Relaxed structures from a DFT study of these cases:
- Os (P63/mmc)
- pseudomorphic Os on bare TiC(100)

They can include metastable forms and reference structures, such as a clean host or a free molecule. Learned potentials proposed many of the starting structures, and made any amorphous part.

Whole layers (C4OsTi4), relaxed in r2SCAN+rVV10 with the first 4 atoms held:
9
Lattice="2.5421 -1.6947 0 1.6947 2.5421 0 0 0 28.5" pbc="T T F"
Ti 0 0 2
C 2.118 0.424 2
C 0 0 4.16
Ti 2.118 0.424 4.16
Ti 0 0 6.303
C 2.118 0.424 6.308
C 0 0 8.436
Ti 2.118 0.424 8.441
Os 0 0 10.313

Whole layers (C4OsTi4, net moment 2.5 μB), relaxed in r2SCAN+rVV10 with the first 4 atoms held:
9
Lattice="2.5421 -1.6947 0 1.6947 2.5421 0 0 0 28.5" pbc="T T F"
Ti 0 0 2
C 2.118 0.424 2
C 0 0 4.16
Ti 2.118 0.424 4.16
Ti 0 0 6.312
C 2.118 0.424 6.302
C 0 0 8.511
Ti 2.118 0.424 8.463
Os 2.118 0.424 11.017

Whole layers (C4OsTi4, net moment 0.9 μB), relaxed in r2SCAN+rVV10 with the first 4 atoms held:
9
Lattice="2.5421 -1.6947 0 1.6947 2.5421 0 0 0 28.5" pbc="T T F"
Ti 0 0 2
C 2.118 0.424 2
C 0 0 4.16
Ti 2.118 0.424 4.16
C 2.118 0.423 6.314
Ti 1.695 2.542 6.264
Ti 2.118 0.423 8.409
C 1.694 2.542 8.893
Os 2.965 1.694 10.33

Whole layers (C4OsTi4), relaxed in PBEsol with the first 4 atoms held:
9
Lattice="2.5421 -1.6947 0 1.6947 2.5421 0 0 0 28.5" pbc="T T F"
Ti 0 0 2
C 2.118 0.424 2
C 0 0 4.16
Ti 2.118 0.424 4.16
Ti 0 0 6.281
C 2.118 0.424 6.288
C 0 0 8.401
Ti 2.118 0.424 8.403
Os 0 0 10.271

Whole layers (C4OsTi4), relaxed in rev-vdW-DF2 with the first 4 atoms held:
9
Lattice="2.5421 -1.6947 0 1.6947 2.5421 0 0 0 28.5" pbc="T T F"
Ti 0 0 2
C 2.118 0.424 2
C 0 0 4.16
Ti 2.118 0.424 4.16
Ti 0 0 6.301
C 2.118 0.424 6.306
C 0 0 8.437
Ti 2.118 0.424 8.438
Os 0 0 10.325

Whole layers (C4OsTi4), relaxed in RPBE with the first 4 atoms held:
9
Lattice="2.5421 -1.6947 0 1.6947 2.5421 0 0 0 28.5" pbc="T T F"
Ti 0 0 2
C 2.118 0.424 2
C 0 0 4.16
Ti 2.118 0.424 4.16
Ti 0 0 6.333
C 2.118 0.424 6.337
C 0 0 8.505
Ti 2.118 0.424 8.493
Os 0 0 10.405

Whole layers (C4Os2Ti4, net moment 1.1 μB), relaxed in r2SCAN+rVV10 with the first 4 atoms held:
10
Lattice="2.5421 -1.6947 0 1.6947 2.5421 0 0 0 28.5" pbc="T T F"
Ti 0 0 2
C 2.118 0.424 2
C 0 0 4.16
Ti 2.118 0.424 4.16
Ti 0 0 6.302
C 2.118 0.424 6.312
Ti 2.118 0.424 8.41
C 0 0 8.453
Os 0 0 10.47
Os 2.118 0.424 11.87

Whole layers (C4Os2Ti4, net moment 0.6 μB), relaxed in r2SCAN+rVV10 with the first 4 atoms held:
10
Lattice="2.5421 -1.6947 0 1.6947 2.5421 0 0 0 28.5" pbc="T T F"
Ti 0 0 2
C 2.118 0.424 2
C 0 0 4.16
Ti 2.118 0.424 4.16
Ti 0 0 6.271
C 2.118 0.424 6.317
Ti 2.118 0.424 8.371
C 0 0 8.748
Os 1.27 -0.847 10.57
Os 3.388 -0.423 11.943

Whole layers (C4Os2Ti4), relaxed in r2SCAN+rVV10 with the first 4 atoms held:
10
Lattice="2.5421 -1.6947 0 1.6947 2.5421 0 0 0 28.5" pbc="T T F"
Ti 0 0 2
C 2.118 0.424 2
C 0 0 4.16
Ti 2.118 0.424 4.16
Ti 0 0 6.296
C 2.118 0.424 6.318
Ti 2.118 0.424 8.43
C 0 0 8.506
Os 2.118 0.424 11.197
Os 0 0 12.395

Whole layers (C4Os2Ti4), relaxed in PBEsol with the first 4 atoms held:
10
Lattice="2.5421 -1.6947 0 1.6947 2.5421 0 0 0 28.5" pbc="T T F"
Ti 0 0 2
C 2.118 0.424 2
C 0 0 4.16
Ti 2.118 0.424 4.16
Ti 0 0 6.28
C 2.118 0.424 6.292
C 0 0 8.414
Ti 2.118 0.424 8.373
Os 0 0 10.417
Os 2.118 0.424 11.796

Whole layers (C4Os2Ti4), relaxed in rev-vdW-DF2 with the first 4 atoms held:
10
Lattice="2.5421 -1.6947 0 1.6947 2.5421 0 0 0 28.5" pbc="T T F"
Ti 0 0 2
C 2.118 0.424 2
C 0 0 4.16
Ti 2.118 0.424 4.16
Ti 0 0 6.299
C 2.118 0.424 6.311
Ti 2.118 0.424 8.408
C 0 0 8.451
Os 0 0 10.474
Os 2.118 0.424 11.887

Whole layers (C4Os2Ti4, net moment 0.5 μB), relaxed in RPBE with the first 4 atoms held:
10
Lattice="2.5421 -1.6947 0 1.6947 2.5421 0 0 0 28.5" pbc="T T F"
Ti 0 0 2
C 2.118 0.424 2
C 0 0 4.16
Ti 2.118 0.424 4.16
Ti 0 0 6.332
C 2.118 0.424 6.342
C 0 0 8.519
Ti 2.118 0.424 8.465
Os 0 0 10.559
Os 2.118 0.424 12.008

Whole layers (C4Os3Ti4, net moment 1.5 μB), relaxed in r2SCAN+rVV10 with the first 4 atoms held:
11
Lattice="2.5421 -1.6947 0 1.6947 2.5421 0 0 0 28.5" pbc="T T F"
Ti 0 0 2
C 2.118 0.424 2
C 0 0 4.16
Ti 2.118 0.424 4.16
Ti 0 0 6.312
C 2.118 0.424 6.313
C 0 0 8.434
Ti 2.118 0.424 8.427
Os 0 0 10.418
Os 2.118 0.424 12.033
Os 0 0 13.466

Whole layers (C4Os3Ti4, net moment 1.7 μB), relaxed in r2SCAN+rVV10 with the first 4 atoms held:
11
Lattice="2.5421 -1.6947 0 1.6947 2.5421 0 0 0 28.5" pbc="T T F"
Ti 0 0 2
C 2.118 0.424 2
C 0 0 4.16
Ti 2.118 0.424 4.16
Ti 2.539 -1.693 6.272
C 2.116 0.425 6.31
Ti 2.113 0.427 8.385
C 4.23 0.851 8.795
Os 2.953 1.702 10.456
Os 3.377 -0.417 12.119
Os 2.954 1.702 13.542

Whole layers (C4Os3Ti4, net moment 0.5 μB), relaxed in PBEsol with the first 4 atoms held:
11
Lattice="2.5421 -1.6947 0 1.6947 2.5421 0 0 0 28.5" pbc="T T F"
Ti 0 0 2
C 2.118 0.424 2
C 0 0 4.16
Ti 2.118 0.424 4.16
Ti 0 0 6.289
C 2.118 0.424 6.291
C 0 0 8.396
Ti 2.118 0.424 8.388
Os 0 0 10.367
Os 2.118 0.424 11.983
Os 0 0 13.381

Whole layers (C4Os3Ti4, net moment 0.7 μB), relaxed in rev-vdW-DF2 with the first 4 atoms held:
11
Lattice="2.5421 -1.6947 0 1.6947 2.5421 0 0 0 28.5" pbc="T T F"
Ti 0 0 2
C 2.118 0.424 2
C 0 0 4.16
Ti 2.118 0.424 4.16
Ti 0 0 6.309
C 2.118 0.424 6.31
C 0 0 8.433
Ti 2.118 0.424 8.425
Os 0 0 10.419
Os 2.118 0.424 12.064
Os 0 0 13.521

Whole layers (C4Os3Ti4, net moment 1.1 μB), relaxed in RPBE with the first 4 atoms held:
11
Lattice="2.5421 -1.6947 0 1.6947 2.5421 0 0 0 28.5" pbc="T T F"
Ti 0 0 2
C 2.118 0.424 2
C 0 0 4.16
Ti 2.118 0.424 4.16
Ti 0 0 6.34
C 2.118 0.424 6.342
C 0 0 8.501
Ti 2.118 0.424 8.48
Os 0 0 10.503
Os 2.118 0.424 12.173
Os 0 0 13.685
